Relaxed structures: BeCu2Cl4

In BeCu2Cl4, a fraction x of the Cu atoms was replaced by Ag. Every composition used one cell of 7 atoms with 2 of these sites, and the atoms and the lattice relaxed.

BeCu2Cl4 (I-42m), relaxed in PBEsol (GPAW):
{"group": "I-42m", "cell": {"a": 5.327, "c": 9.634}, "sites": [["Be", "2a", 0, 0, 0], ["Cl", "8i", 0.2258, 0.2258, 0.8847], ["Cu", "4d", 0, 0.5, 0.25]]}

BeCu2Cl4 (I-42m), relaxed in PBEsol+U (VASP):
{"group": "I-42m", "cell": {"a": 5.345, "c": 9.605}, "sites": [["Be", "2a", 0, 0, 0], ["Cl", "8i", 0.2234, 0.2234, 0.8837], ["Cu", "4d", 0, 0.5, 0.25]]}

BeCu2Cl4 (I-42m), relaxed in r2SCAN (VASP):
{"group": "I-42m", "cell": {"a": 5.36, "c": 9.739}, "sites": [["Be", "2a", 0, 0, 0], ["Cl", "8i", 0.224, 0.224, 0.8851], ["Cu", "4d", 0, 0.5, 0.25]]}

BeCu2Cl4 (I-42m), relaxed in M06-SX (VASP):
{"group": "I-42m", "cell": {"a": 5.328, "c": 9.872}, "sites": [["Be", "2a", 0, 0, 0], ["Cl", "8i", 0.2266, 0.2266, 0.8892], ["Cu", "4d", 0, 0.5, 0.25]]}

BeCuAgCl4 (I-4), relaxed in PBEsol+U (VASP):
{"group": "I-4", "cell": {"a": 5.666, "c": 9.599}, "sites": [["Ag", "2d", 0, 0.5, 0.75], ["Be", "2a", 0, 0, 0], ["Cl", "8g", 0.1938, 0.7688, 0.1131], ["Cu", "2c", 0, 0.5, 0.25]]}

BeCuAgCl4 (I-4), relaxed in r2SCAN (VASP):
{"group": "I-4", "cell": {"a": 5.75, "c": 9.624}, "sites": [["Ag", "2d", 0, 0.5, 0.75], ["Be", "2a", 0, 0, 0], ["Cl", "8g", 0.1908, 0.7688, 0.1121], ["Cu", "2c", 0, 0.5, 0.25]]}

BeCuAgCl4 (I-4), relaxed in M06-SX (VASP):
{"group": "I-4", "cell": {"a": 5.673, "c": 9.807}, "sites": [["Ag", "2d", 0, 0.5, 0.75], ["Be", "2a", 0, 0, 0], ["Cl", "8g", 0.1965, 0.7649, 0.1068], ["Cu", "2c", 0, 0.5, 0.25]]}

BeAg2Cl4 (I-42m), relaxed in r2SCAN (VASP):
{"group": "I-42m", "cell": {"a": 6.06, "c": 9.829}, "sites": [["Ag", "4d", 0, 0.5, 0.25], ["Be", "2a", 0, 0, 0], ["Cl", "8i", 0.2015, 0.2015, 0.891]]}

BeAg2Cl4 (I-42m), relaxed in M06-SX (VASP) (doubtful: it relaxed to a cell whose proportions differ from the given one's by over 8%):
{"group": "I-42m", "cell": {"a": 5.737, "c": 10.624}, "sites": [["Ag", "4d", 0, 0.5, 0.25], ["Be", "2a", 0, 0, 0], ["Cl", "8i", 0.2133, 0.2133, 0.9001]]}
